Relaxed crystal structures

MgPt3O6 (Cmmm), relaxed in r2SCAN+rVV10:
{"group": "Cmmm", "cell": {"a": 7.073, "b": 9.883, "c": 3.177}, "sites": [["Mg", "2a", 0, 0, 0], ["Pt", "2b", 0.5, 0, 0], ["Pt", "4f", 0.25, 0.25, 0.5], ["O", "4j", 0, 0.1481, 0.5], ["O", "8p", 0.2136, 0.373, 0]]}

Li2PtO3 (C2/m), relaxed in r2SCAN+rVV10:
{"group": "C2/m", "cell": {"a": 5.177, "b": 8.956, "c": 5.042, "beta": 110.02}, "sites": [["Pt", "4g", 0, 0.1668, 0], ["Li", "2b", 0, 0.5, 0], ["Li", "2c", 0, 0, 0.5], ["Li", "4h", 0, 0.662, 0.5], ["O", "4i", 0.2332, 0, 0.237], ["O", "8j", 0.251, 0.327, 0.2347]]}

Na2PtO3 (C2/m), relaxed in r2SCAN+rVV10:
{"group": "C2/m", "cell": {"a": 5.415, "b": 9.375, "c": 5.525, "beta": 109.29}, "sites": [["Pt", "4g", 0, 0.1669, 0], ["Na", "2b", 0, 0.5, 0], ["Na", "2c", 0, 0, 0.5], ["Na", "4h", 0, 0.6589, 0.5], ["O", "4i", 0.2118, 0, 0.2104], ["O", "8j", 0.2509, 0.3198, 0.2105]]}

Mg2PtO4 (Imma), relaxed in r2SCAN+rVV10:
{"group": "Imma", "cell": {"a": 5.919, "b": 6.118, "c": 8.482}, "sites": [["Pt", "4a", 0, 0, 0], ["Mg", "4d", 0.25, 0.25, 0.75], ["Mg", "4e", 0, 0.25, 0.3579], ["O", "8h", 0, 0.9796, 0.2387], ["O", "8i", 0.2257, 0.25, 0.998]]}

MgPtO3 (R-3), relaxed in r2SCAN+rVV10:
{"group": "R-3", "cell": {"a": 5.189, "c": 13.716}, "sites": [["Mg", "6c", 0, 0, 0.36], ["Pt", "6c", 0, 0, 0.1578], ["O", "18f", 0.3085, 0.0084, 0.2481]]}

Ca2Pt3O8 (R-3m), relaxed in r2SCAN+rVV10:
{"group": "R-3m", "cell": {"a": 6.207, "c": 15.278}, "sites": [["Ca", "6c", 0, 0, 0.1453], ["Pt", "9e", 0.5, 0, 0], ["O", "6c", 0, 0, 0.3962], ["O", "18h", 0.8159, 0.1841, 0.0712]]}

Pt2HfO6 (P-31m), relaxed in r2SCAN+rVV10:
{"group": "P-31m", "cell": {"a": 5.184, "c": 4.359}, "sites": [["Hf", "1a", 0, 0, 0], ["Pt", "2d", "1/3", "2/3", 0.5], ["O", "6k", 0.3396, 0, 0.2607]]}
